Relaxed crystal structures

Ir2B3 (C2/m), relaxed in r2SCAN:
{"group": "C2/m", "cell": {"a": 10.423, "b": 3.157, "c": 6.127, "beta": 90.4}, "sites": [["Ir", "4i", 0.1026, 0, 0.1456], ["Ir", "4i", 0.3591, 0, 0.2984], ["B", "4i", 0.5581, 0, 0.3831], ["B", "4i", 0.1735, 0, 0.4748], ["B", "4i", 0.7373, 0, 0.0713]]}

Ir2B3 (R-3m), relaxed in r2SCAN:
{"group": "R-3m", "cell": {"a": 3.262, "c": 16.6}, "sites": [["Ir", "6c", 0, 0, 0.2644], ["B", "6c", 0, 0, 0.136], ["B", "3a", 0, 0, 0]]}

Lu2B3 (Cmcm), relaxed in r2SCAN:
{"group": "Cmcm", "cell": {"a": 3.68, "b": 21.672, "c": 3.227}, "sites": [["Lu", "4c", 0, 0.065, 0.25], ["Lu", "4c", 0, 0.8072, 0.25], ["B", "4c", 0, 0.3927, 0.25], ["B", "4c", 0, 0.4788, 0.25], ["B", "4c", 0, 0.6478, 0.25]]}

Yb2B3 (Cmcm), no spin, relaxed in r2SCAN:
{"group": "Cmcm", "cell": {"a": 3.764, "b": 23.276, "c": 3.208}, "sites": [["Yb", "4c", 0, 0.0603, 0.25], ["Yb", "4c", 0, 0.8124, 0.25], ["B", "4c", 0, 0.3981, 0.25], ["B", "4c", 0, 0.481, 0.25], ["B", "4c", 0, 0.6345, 0.25]]}

Gd2B3 (Cmcm), relaxed in r2SCAN:
{"group": "Cmcm", "cell": {"a": 3.903, "b": 22.815, "c": 3.283}, "sites": [["Gd", "4c", 0, 0.0627, 0.25], ["Gd", "4c", 0, 0.8073, 0.25], ["B", "4c", 0, 0.3951, 0.25], ["B", "4c", 0, 0.4795, 0.25], ["B", "4c", 0, 0.6415, 0.25]]}

Ir2B3 (Cm), no spin, relaxed in r2SCAN:
{"group": "Cm", "cell": {"a": 10.863, "b": 3.241, "c": 5.837, "beta": 92.13}, "sites": [["Ir", "2a", 0.102, 0, 0.145], ["Ir", "2a", 0.8842, 0, 0.8845], ["Ir", "2a", 0.3496, 0, 0.3066], ["Ir", "2a", 0.6426, 0, 0.7155], ["B", "2a", 0.5494, 0, 0.3892], ["B", "2a", 0.4409, 0, 0.6379], ["B", "2a", 0.174, 0, 0.4907], ["B", "2a", 0.8188, 0, 0.5376], ["B", "2a", 0.7332, 0, 0.0827], ["B", "2a", 0.493, 0, -0.0407]]}

Rh2B3 (C2/m), no spin, relaxed in r2SCAN:
{"group": "C2/m", "cell": {"a": 10.271, "b": 3.026, "c": 6.27, "beta": 91.6}, "sites": [["Rh", "4i", 0.0988, 0, 0.155], ["Rh", "4i", 0.3574, 0, 0.2937], ["B", "4i", 0.5601, 0, 0.391], ["B", "4i", 0.1731, 0, 0.4731], ["B", "4i", 0.7385, 0, 0.0606]]}

Lu2B3 (R-3m), relaxed in r2SCAN:
{"group": "R-3m", "cell": {"a": 3.247, "c": 42.181}, "sites": [["Lu", "6c", 0, 0, 0.0435], ["Lu", "6c", 0, 0, 0.1305], ["B", "6c", 0, 0, 0.3334], ["B", "6c", 0, 0, 0.2455], ["B", "6c", 0, 0, 0.4208]]}
